Relaxed structures: P63/mmc MnSb(10-10) on Fm-3m TiN(100)

3 cells of MnSb(10-10) on 8 of TiN(100), with [0001] along [011]; the film is strained by +3.9% and −3.2% in the plane and −0.3% along its normal. The learned potential PET-MAD placed the film on the substrate, for up to three pairs of terminations. DFT then relaxed up to 6 Å on each side of the interface, with the rest of the substrate held and the rest of the film rigid, and the same atoms of each slab alone.

The interface (24 Mn, 48 N, 24 Sb and 48 Ti atoms), relaxed in r2SCAN+rVV10:
144
Lattice="5.9858 0 0 0 11.9716 0 0 0 40.32" pbc="T T F"
N 0.001 0 6.941
N 2.994 0 6.941
N 0.001 2.993 6.941
N 2.994 2.993 6.941
N 0.001 5.985 6.941
N 2.994 5.985 6.941
N 0.001 8.978 6.941
N 2.994 8.978 6.941
Ti 1.496 1.494 7.123
Ti 4.489 1.494 7.123
Ti 1.496 4.487 7.123
Ti 4.489 4.487 7.123
Ti 1.496 7.48 7.123
Ti 4.489 7.48 7.123
Ti 1.496 10.473 7.123
Ti 4.489 10.473 7.123
N 1.496 1.495 9.104
N 4.489 1.495 9.104
Ti 2.991 2.991 9.124
Ti 5.984 2.991 9.124
N 1.496 4.488 9.104
N 4.489 4.488 9.104
Ti 2.991 5.984 9.124
Ti 5.984 5.984 9.124
N 1.496 7.48 9.104
N 4.489 7.48 9.104
Ti 2.991 8.977 9.124
Ti 5.984 8.977 9.124
N 1.496 10.473 9.104
N 4.489 10.473 9.104
Ti 2.991 11.97 9.124
Ti 5.984 11.97 9.124
Ti 1.494 1.496 11.204
Ti 4.487 1.496 11.204
N -0.001 2.992 11.234
N 2.992 2.992 11.234
Ti 1.494 4.489 11.204
Ti 4.487 4.489 11.204
N -0.001 5.984 11.234
N 2.992 5.984 11.234
Ti 1.494 7.482 11.204
Ti 4.487 7.482 11.204
N -0.001 8.977 11.234
N 2.992 8.977 11.234
Ti 1.494 10.475 11.204
Ti 4.487 10.475 11.204
N -0.001 11.97 11.234
N 2.992 11.97 11.234
N 1.493 1.495 13.304
N 4.489 1.495 13.304
Ti 5.984 2.994 13.344
N 1.493 4.49 13.308
N 4.489 4.49 13.308
N 1.492 7.482 13.316
N 4.489 7.482 13.316
N 1.493 10.473 13.313
N 4.489 10.473 13.313
Ti 5.984 11.968 13.35
Ti 2.991 2.993 13.351
Ti 2.99 5.986 13.356
Ti 5.984 5.986 13.358
Ti 2.991 8.978 13.359
Ti 5.984 8.978 13.363
Ti 2.991 11.97 13.351
Ti 1.51 1.493 15.412
Ti 4.471 1.493 15.412
N 5.983 2.995 15.445
Ti 1.514 4.494 15.422
Ti 4.467 4.494 15.422
Ti 1.52 7.483 15.437
Ti 4.462 7.482 15.438
Ti 1.518 10.473 15.432
Ti 4.463 10.472 15.432
N 2.991 2.993 15.465
N 2.991 5.987 15.47
N 5.983 5.989 15.465
N 2.991 8.978 15.471
N 5.984 8.977 15.471
N 2.991 11.969 15.469
N 5.983 11.967 15.453
Ti 5.982 0.003 17.431
Ti 5.984 2.99 17.42
Ti 5.983 5.981 17.445
Ti 2.989 0.02 17.517
N 1.463 1.503 17.502
N 4.518 1.503 17.503
Ti 2.992 2.98 17.483
N 1.474 4.472 17.533
N 4.507 4.472 17.534
Ti 2.99 5.972 17.537
Ti 0 8.979 17.452
Ti 2.992 8.983 17.545
N 1.481 7.477 17.564
N 4.5 7.477 17.566
N 1.479 10.49 17.554
N 4.502 10.49 17.555
Sb 2.977 1.21 20.355
Sb 2.976 5.353 20.412
Sb 2.976 9.206 20.443
Mn 1.545 3.262 21.604
Mn 4.406 3.263 21.606
Mn 1.533 7.263 21.734
Mn 4.418 7.263 21.736
Mn 1.538 11.232 21.673
Mn 4.413 11.232 21.675
Sb 5.968 1.272 22.759
Sb 5.968 5.243 22.776
Sb 5.968 9.255 22.808
Sb 2.974 3.259 24.009
Sb 2.974 7.251 24.094
Sb 2.974 11.249 24.054
Mn 1.47 1.274 25.182
Mn 4.48 1.274 25.181
Mn 1.47 5.244 25.191
Mn 4.479 5.245 25.19
Mn 1.471 9.255 25.206
Mn 4.478 9.255 25.205
Sb 5.967 3.263 26.394
Sb 5.967 7.253 26.394
Sb 5.967 11.244 26.394
Sb 2.974 1.267 27.581
Sb 2.974 5.258 27.581
Sb 2.974 9.248 27.581
Mn 1.478 3.263 28.767
Mn 4.471 3.263 28.767
Mn 1.478 7.253 28.767
Mn 4.471 7.253 28.767
Mn 1.478 11.244 28.767
Mn 4.471 11.244 28.767
Sb 5.967 1.267 29.954
Sb 5.967 5.258 29.954
Sb 5.967 9.248 29.954
Sb 2.974 3.263 31.141
Sb 2.974 7.253 31.141
Sb 2.974 11.244 31.141
Mn 1.478 1.267 32.328
Mn 4.471 1.267 32.328
Mn 1.478 5.258 32.328
Mn 4.471 5.258 32.328
Mn 1.478 9.248 32.328
Mn 4.471 9.248 32.328
Sb 5.967 3.263 33.514
Sb 5.967 7.253 33.514
Sb 5.967 11.244 33.514

The strained slab of P63/mmc MnSb(10-10) alone (24 Mn and 24 Sb atoms), relaxed in r2SCAN+rVV10:
48
Lattice="5.9858 0 0 0 11.9716 0 0 0 26.88" pbc="T T F"
Sb 2.973 1.27 6.853
Sb 2.973 5.261 6.853
Sb 2.973 9.251 6.853
Mn 1.551 3.265 8.122
Mn 4.394 3.265 8.123
Mn 1.551 7.256 8.122
Mn 4.394 7.256 8.123
Mn 1.551 11.247 8.122
Mn 4.394 11.246 8.123
Sb 5.965 1.27 9.214
Sb 5.965 5.261 9.214
Sb 5.965 9.251 9.214
Sb 2.972 3.265 10.51
Sb 2.972 7.256 10.51
Sb 2.972 11.246 10.51
Mn 1.466 1.27 11.644
Mn 4.478 1.27 11.643
Mn 1.466 5.261 11.644
Mn 4.478 5.261 11.643
Mn 1.466 9.251 11.644
Mn 4.478 9.251 11.643
Sb 5.965 3.265 12.847
Sb 5.965 7.256 12.847
Sb 5.965 11.246 12.847
Sb 2.972 1.27 14.033
Sb 2.972 5.261 14.033
Sb 2.972 9.251 14.033
Mn 1.475 3.265 15.22
Mn 4.468 3.265 15.22
Mn 1.475 7.256 15.22
Mn 4.468 7.256 15.22
Mn 1.475 11.246 15.22
Mn 4.468 11.246 15.22
Sb 5.965 1.27 16.407
Sb 5.965 5.261 16.407
Sb 5.965 9.251 16.407
Sb 2.972 3.265 17.593
Sb 2.972 7.256 17.593
Sb 2.972 11.246 17.593
Mn 1.475 1.27 18.78
Mn 4.468 1.27 18.78
Mn 1.475 5.261 18.78
Mn 4.468 5.261 18.78
Mn 1.475 9.251 18.78
Mn 4.468 9.251 18.78
Sb 5.965 3.265 19.967
Sb 5.965 7.256 19.967
Sb 5.965 11.246 19.967
